Relaxed structures: Fm-3m SrCl2(111) on P-6m2 GaSe(0001)

4 cells of SrCl2(111) on 7 of GaSe(0001), with [1-10] along [5-4-10]; the film is strained by +1.0% and +1.0% in the plane and −1.1% along its normal. The learned potential PET-MAD placed the film on the substrate, for up to three pairs of terminations. DFT then relaxed up to 6 Å on each side of the interface, with the rest of the substrate held and the rest of the film rigid, and the same atoms of each slab alone.

The interface (40 Cl, 56 Ga, 56 Se and 20 Sr atoms), relaxed in r2SCAN+rVV10:
172
Lattice="-1.8799 9.7683 0 -7.5196 -6.5122 0 0 0 64" pbc="T T F"
Se -7.521 -2.168 7.018
Se -3.761 -2.167 7.018
Se -5.641 1.089 7.018
Se -1.881 1.089 7.018
Se -7.521 4.345 7.018
Se -3.761 4.345 7.018
Se -1.881 7.601 7.018
Ga -5.642 -3.253 8.18
Ga -7.522 0.003 8.18
Ga -3.762 0.003 8.18
Ga -0.002 0.003 8.18
Ga -5.642 3.259 8.18
Ga -1.882 3.259 8.18
Ga -3.762 6.515 8.18
Ga -5.639 -3.256 10.62
Ga -7.519 0 10.62
Ga -3.759 0 10.62
Ga -9.399 3.256 10.62
Ga -5.639 3.256 10.62
Ga -1.879 3.256 10.62
Ga -3.759 6.512 10.62
Se -7.52 -2.171 11.781
Se -3.76 -2.171 11.781
Se -5.64 1.085 11.781
Se -1.88 1.085 11.781
Se -7.52 4.341 11.781
Se -3.76 4.341 11.781
Se -1.88 7.597 11.781
Se -5.64 -3.256 15.048
Se -7.52 0 15.048
Se -3.76 0 15.048
Se 0 0 15.048
Se -5.64 3.256 15.048
Se -1.88 3.256 15.048
Se -3.76 6.512 15.048
Ga -7.52 -4.341 16.206
Ga -5.64 -1.085 16.206
Ga -1.88 -1.085 16.206
Ga -7.52 2.171 16.206
Ga -3.76 2.171 16.206
Ga -5.64 5.427 16.206
Ga -1.88 5.427 16.206
Ga -7.52 -4.341 18.637
Ga -5.64 -1.085 18.637
Ga -1.88 -1.085 18.637
Ga -7.52 2.171 18.637
Ga -3.76 2.171 18.637
Ga -5.64 5.427 18.637
Ga -1.88 5.427 18.637
Se -5.64 -3.256 19.794
Se -7.52 0 19.794
Se -3.76 0 19.794
Se 0 0 19.794
Se -5.64 3.256 19.794
Se -1.88 3.256 19.794
Se -3.76 6.512 19.794
Se -7.52 -2.171 23.061
Se -3.76 -2.171 23.061
Se -5.64 1.085 23.061
Se -1.88 1.085 23.061
Se -7.52 4.341 23.061
Se -3.76 4.341 23.061
Se -1.88 7.597 23.061
Ga -5.64 -3.256 24.219
Ga -7.52 0 24.219
Ga -3.76 0 24.219
Ga 0 0 24.219
Ga -5.64 3.256 24.219
Ga -1.88 3.256 24.219
Ga -3.76 6.512 24.219
Ga -5.64 -3.256 26.651
Ga -7.52 0 26.651
Ga -3.76 0 26.651
Ga 0 0 26.651
Ga -5.64 3.256 26.651
Ga -1.88 3.256 26.651
Ga -3.76 6.512 26.651
Se -7.52 -2.171 27.809
Se -3.76 -2.171 27.809
Se -5.64 1.085 27.809
Se -1.88 1.085 27.809
Se -7.52 4.341 27.809
Se -3.76 4.341 27.809
Se -1.88 7.597 27.809
Se -5.64 -3.256 31.076
Se -7.52 0 31.076
Se -3.76 0 31.076
Se 0 0 31.076
Se -5.64 3.256 31.076
Se -1.88 3.256 31.076
Se -3.76 6.512 31.076
Ga -7.524 -4.343 32.236
Ga -5.645 -1.087 32.224
Ga -1.88 -1.079 32.222
Ga -7.52 2.171 32.247
Ga -3.758 2.174 32.237
Ga -5.637 5.424 32.218
Ga -1.877 5.425 32.236
Ga -5.65 -1.095 34.648
Ga -1.882 -1.073 34.643
Ga -5.627 5.418 34.636
Ga -7.521 -4.349 34.676
Ga -7.518 2.169 34.694
Ga -3.76 2.172 34.677
Ga -1.874 5.427 34.673
Se -5.617 -3.274 35.791
Se -7.513 -0.012 35.841
Se -3.779 -0.014 35.799
Se -0.013 -0.005 35.839
Se -5.629 3.268 35.834
Se -1.877 3.257 35.849
Se -3.762 6.533 35.784
Cl -7.431 2.312 39.007
Cl -6.52 -2.544 39.092
Cl -2.689 0.707 39.077
Cl -3.665 5.529 39.112
Sr -5.553 0.151 40.09
Sr -1.785 3.397 40.089
Sr -6.49 5.019 40.093
Sr -2.717 8.288 40.093
Cl -3.667 -2.023 41.034
Cl -7.404 -5.293 41.057
Cl -8.365 -0.374 41.06
Cl -4.628 2.84 41.056
Cl -1.787 3.399 43.046
Cl -5.544 0.136 43.055
Cl -6.48 5.033 43.053
Cl -2.733 8.287 43.055
Sr -7.426 -5.283 44.023
Sr -3.666 -2.027 44.023
Sr -8.366 -0.399 44.023
Sr -4.606 2.857 44.023
Cl -6.486 -2.57 45.004
Cl -2.726 0.686 45.004
Cl -7.426 2.314 45.004
Cl -3.666 5.57 45.004
Cl -7.426 -5.284 47.018
Cl -3.666 -2.028 47.018
Cl -8.366 -0.399 47.018
Cl -4.606 2.857 47.018
Sr -6.486 -2.57 47.998
Sr -2.726 0.686 47.998
Sr -7.426 2.314 47.998
Sr -3.666 5.571 47.998
Cl -5.546 0.143 48.979
Cl -1.786 3.399 48.979
Cl -6.486 5.027 48.979
Cl -2.726 8.283 48.979
Cl -6.486 -2.57 50.993
Cl -2.726 0.686 50.993
Cl -7.426 2.314 50.993
Cl -3.666 5.57 50.993
Sr -5.546 0.144 51.974
Sr -1.786 3.4 51.974
Sr -6.486 5.028 51.974
Sr -2.726 8.284 51.974
Cl -7.427 -5.284 52.945
Cl -3.667 -2.028 52.945
Cl -8.367 -0.399 52.945
Cl -4.607 2.857 52.945
Cl -5.55 0.142 54.949
Cl -1.79 3.398 54.949
Cl -6.49 5.026 54.949
Cl -2.73 8.282 54.949
Sr -7.431 -5.287 55.918
Sr -3.671 -2.031 55.918
Sr -8.371 -0.403 55.918
Sr -4.611 2.853 55.918
Cl -6.486 -2.568 56.988
Cl -2.726 0.688 56.988
Cl -7.426 2.316 56.988
Cl -3.666 5.572 56.988

The strained slab of Fm-3m SrCl2(111) alone (40 Cl and 20 Sr atoms), relaxed in r2SCAN+rVV10:
60
Lattice="-1.8799 9.7683 0 -7.5196 -6.5122 0 0 0 32" pbc="T T F"
Cl -6.484 -2.572 7.01
Cl -2.724 0.684 7.01
Cl -7.423 2.312 7.01
Cl -3.664 5.568 7.01
Sr -5.545 0.142 8.081
Sr -1.785 3.398 8.081
Sr -6.485 5.026 8.081
Sr -2.725 8.282 8.081
Cl -7.425 -5.285 9.049
Cl -3.665 -2.029 9.049
Cl -8.365 -0.401 9.049
Cl -4.605 2.855 9.049
Cl -5.545 0.142 11.054
Cl -1.785 3.398 11.054
Cl -6.485 5.026 11.054
Cl -2.725 8.282 11.054
Sr -7.425 -5.285 12.025
Sr -3.665 -2.028 12.025
Sr -8.365 -0.4 12.025
Sr -4.605 2.856 12.025
Cl -6.485 -2.572 13.005
Cl -2.725 0.684 13.005
Cl -7.425 2.313 13.005
Cl -3.665 5.569 13.005
Cl -7.425 -5.285 15.02
Cl -3.665 -2.029 15.02
Cl -8.365 -0.401 15.02
Cl -4.605 2.855 15.02
Sr -6.485 -2.571 16
Sr -2.725 0.685 16
Sr -7.425 2.313 16
Sr -3.665 5.569 16
Cl -5.545 0.142 16.98
Cl -1.785 3.398 16.98
Cl -6.485 5.026 16.98
Cl -2.725 8.282 16.98
Cl -6.485 -2.572 18.995
Cl -2.725 0.684 18.995
Cl -7.425 2.313 18.995
Cl -3.665 5.569 18.995
Sr -5.545 0.142 19.975
Sr -1.785 3.398 19.975
Sr -6.485 5.026 19.975
Sr -2.725 8.283 19.975
Cl -7.426 -5.285 20.947
Cl -3.666 -2.029 20.947
Cl -8.366 -0.401 20.947
Cl -4.606 2.855 20.947
Cl -5.549 0.14 22.951
Cl -1.789 3.396 22.951
Cl -6.489 5.024 22.951
Cl -2.729 8.28 22.951
Sr -7.43 -5.288 23.92
Sr -3.67 -2.032 23.92
Sr -8.37 -0.404 23.92
Sr -4.61 2.852 23.92
Cl -6.485 -2.569 24.99
Cl -2.725 0.687 24.99
Cl -7.425 2.315 24.99
Cl -3.665 5.571 24.99

The interface (40 Cl, 56 Ga, 56 Se and 20 Sr atoms), relaxed in r2SCAN+rVV10:
172
Lattice="-1.8799 9.7683 0 -7.5196 -6.5122 0 0 0 64" pbc="T T F"
Se -5.641 -3.253 7.016
Se -7.521 0.003 7.016
Se -3.761 0.003 7.016
Se -0.001 0.003 7.016
Se -5.641 3.259 7.016
Se -1.881 3.259 7.016
Se -3.761 6.515 7.016
Ga -7.522 -4.339 8.177
Ga -5.642 -1.083 8.177
Ga -1.882 -1.083 8.177
Ga -7.522 2.173 8.177
Ga -3.762 2.173 8.177
Ga -5.642 5.429 8.177
Ga -1.882 5.429 8.177
Ga -7.519 -4.342 10.618
Ga -5.639 -1.085 10.618
Ga -1.879 -1.086 10.618
Ga -7.519 2.171 10.618
Ga -3.759 2.171 10.618
Ga -5.639 5.427 10.618
Ga -1.879 5.427 10.618
Se -5.64 -3.256 11.779
Se -7.52 0 11.779
Se -3.76 0 11.779
Se 0 0 11.779
Se -5.64 3.256 11.779
Se -1.88 3.256 11.779
Se -3.76 6.512 11.779
Se -7.52 -2.171 15.046
Se -3.76 -2.171 15.046
Se -5.64 1.085 15.046
Se -1.88 1.085 15.046
Se -7.52 4.341 15.046
Se -3.76 4.341 15.046
Se -1.88 7.597 15.046
Ga -5.64 -3.256 16.204
Ga -7.52 0 16.204
Ga -3.76 0 16.204
Ga 0 0 16.204
Ga -5.64 3.256 16.204
Ga -1.88 3.256 16.204
Ga -3.76 6.512 16.204
Ga -5.64 -3.256 18.636
Ga -7.52 0 18.636
Ga -3.76 0 18.636
Ga 0 0 18.636
Ga -5.64 3.256 18.636
Ga -1.88 3.256 18.636
Ga -3.76 6.512 18.636
Se -7.52 -2.171 19.794
Se -3.76 -2.171 19.794
Se -5.64 1.085 19.794
Se -1.88 1.085 19.794
Se -7.52 4.341 19.794
Se -3.76 4.341 19.794
Se -1.88 7.597 19.794
Se -5.64 -3.256 23.061
Se -7.52 0 23.061
Se -3.76 0 23.061
Se 0 0 23.061
Se -5.64 3.256 23.061
Se -1.88 3.256 23.061
Se -3.76 6.512 23.061
Ga -7.52 -4.341 24.218
Ga -5.64 -1.085 24.218
Ga -1.88 -1.085 24.218
Ga -7.52 2.171 24.218
Ga -3.76 2.171 24.218
Ga -5.64 5.427 24.218
Ga -1.88 5.427 24.218
Ga -7.52 -4.341 26.649
Ga -5.64 -1.085 26.649
Ga -1.88 -1.085 26.649
Ga -7.52 2.171 26.649
Ga -3.76 2.171 26.649
Ga -5.64 5.427 26.649
Ga -1.88 5.427 26.649
Se -5.64 -3.256 27.807
Se -7.52 0 27.807
Se -3.76 0 27.807
Se 0 0 27.807
Se -5.64 3.256 27.807
Se -1.88 3.256 27.807
Se -3.76 6.512 27.807
Se -7.52 -2.171 31.074
Se -3.76 -2.171 31.074
Se -5.64 1.085 31.074
Se -1.88 1.085 31.074
Se -7.52 4.341 31.074
Se -3.76 4.341 31.074
Se -1.88 7.597 31.074
Ga -5.641 -3.257 32.246
Ga -7.524 0 32.239
Ga -3.759 -0.003 32.221
Ga -9.395 3.254 32.236
Ga -5.646 3.253 32.229
Ga -1.881 3.261 32.221
Ga -3.759 6.515 32.24
Ga -3.748 -0.014 34.648
Ga -1.885 3.268 34.646
Ga -5.639 -3.261 34.7
Ga -7.52 -0.009 34.688
Ga -5.651 3.243 34.664
Ga -9.391 3.261 34.679
Ga -3.766 6.509 34.687
Se -7.539 -2.176 35.847
Se -5.617 1.063 35.818
Se -1.881 1.107 35.792
Se -3.779 4.322 35.817
Se -3.751 -2.163 35.853
Se -7.513 4.332 35.862
Se -1.881 7.602 35.857
Cl -5.678 -2.958 39.009
Cl -1.915 0.259 39.13
Cl -6.647 1.95 39.073
Cl -2.819 5.212 39.077
Sr -4.737 -0.247 40.09
Sr -0.967 3.022 40.087
Sr -5.684 4.648 40.077
Sr -1.914 7.895 40.092
Cl -6.614 -5.646 41.044
Cl -2.881 -2.436 41.048
Cl -7.532 -0.794 41.048
Cl -3.8 2.479 41.021
Cl -4.731 -0.238 43.043
Cl -0.985 3.014 43.039
Cl -5.676 4.63 43.041
Cl -1.918 7.895 43.039
Sr -6.618 -5.672 44.02
Sr -2.858 -2.416 44.02
Sr -7.558 -0.788 44.02
Sr -3.798 2.469 44.02
Cl -5.678 -2.959 45
Cl -1.918 0.297 45
Cl -6.618 1.925 45
Cl -2.858 5.181 45
Cl -6.618 -5.672 47.014
Cl -2.858 -2.416 47.014
Cl -7.558 -0.788 47.014
Cl -3.798 2.468 47.014
Sr -5.678 -2.958 47.995
Sr -1.918 0.298 47.995
Sr -6.618 1.926 47.995
Sr -2.858 5.182 47.995
Cl -4.738 -0.245 48.975
Cl -0.978 3.011 48.975
Cl -5.678 4.639 48.975
Cl -1.918 7.895 48.975
Cl -5.678 -2.959 50.99
Cl -1.918 0.297 50.99
Cl -6.618 1.925 50.99
Cl -2.858 5.182 50.99
Sr -4.738 -0.245 51.97
Sr -0.978 3.011 51.97
Sr -5.678 4.639 51.97
Sr -1.918 7.895 51.97
Cl -6.619 -5.672 52.941
Cl -2.859 -2.416 52.941
Cl -7.559 -0.788 52.941
Cl -3.799 2.468 52.941
Cl -4.742 -0.247 54.945
Cl -0.982 3.009 54.945
Cl -5.681 4.637 54.945
Cl -1.922 7.893 54.945
Sr -6.623 -5.676 55.914
Sr -2.863 -2.42 55.914
Sr -7.563 -0.792 55.914
Sr -3.803 2.465 55.914
Cl -5.678 -2.956 56.984
Cl -1.918 0.3 56.984
Cl -6.618 1.928 56.984
Cl -2.858 5.184 56.984
